Relaxed surfaces of ZrTiC (C2/m)

Miller indices refer to the conventional cell with roughly a = 10.4 Å, b = 3.2 Å, c = 5.6 Å, beta = 101.0°. A slab's termination, or an adsorbate's site, needn't be the most stable one. Unless it was free, the lattice is the bulk crystal's, which may come from another functional.

A (201) slab (10 C, 10 Ti and 10 Zr atoms), relaxed in r2SCAN:
30
Lattice="3.2204 0 0 -1.6102 8.3189 0 0 0 30.9552" pbc="T T F"
Ti 1.61 6.053 7.563
C 0 7.349 7.771
Zr 0 0.514 8.393
Zr 0 3.727 9.095
C 1.61 5.279 9.482
Ti 0 6.685 9.837
Ti 1.61 1.614 10.899
C 0 2.984 11.218
Zr 1.61 4.544 11.663
Zr 1.61 7.699 12.466
C 1.61 0.941 12.912
Ti 0 2.306 13.21
Ti 0 5.555 14.331
C 1.61 6.918 14.616
Zr 1.61 0.16 15.071
Zr 1.61 3.33 15.884
C 0 4.891 16.339
Ti 1.61 6.253 16.624
Ti 0 1.184 17.745
C 1.61 2.549 18.043
Zr 0 4.11 18.489
Zr 0 7.264 19.292
C 0 0.506 19.738
Ti 1.61 1.876 20.056
Ti 1.61 5.124 21.118
C 0 6.53 21.473
Zr 1.61 8.082 21.86
Zr 0 2.975 22.562
C 1.61 4.459 23.184
Ti 0 5.756 23.392

A (31-1) slab (10 C, 10 Ti and 10 Zr atoms), relaxed in r2SCAN:
30
Lattice="6.4214 0 0 -3.1273 6.2955 0 0 0 24.2263" pbc="T T F"
C 1.586 1.566 7.547
C 4.905 1.553 7.529
Zr 3.239 3.109 7.647
Zr 3.243 0.026 7.675
Ti 0.033 0.172 7.767
Ti 0.041 2.967 7.754
Ti 1.62 1.667 9.743
C 0.092 3.155 9.836
Zr 4.877 1.545 9.866
C 3.196 3.125 9.889
Ti 1.658 4.564 9.891
Zr -1.581 4.717 9.872
Ti 3.224 3.328 12.001
C 1.713 4.809 12.036
Zr 3.146 0.057 12.141
Zr 0.084 3.195 12.085
C -1.611 4.739 12.19
Ti 3.3 6.22 12.225
C 0.034 0.127 14.338
Ti -1.555 4.983 14.335
C 3.138 0.097 14.391
Zr 4.775 1.707 14.36
Zr 1.684 4.83 14.354
Ti 1.61 1.585 14.484
Ti 3.19 0.285 16.472
Ti 3.198 3.08 16.459
Zr -0.009 0.143 16.579
Zr -0.012 3.226 16.551
C 1.644 1.686 16.68
C 4.747 1.699 16.697
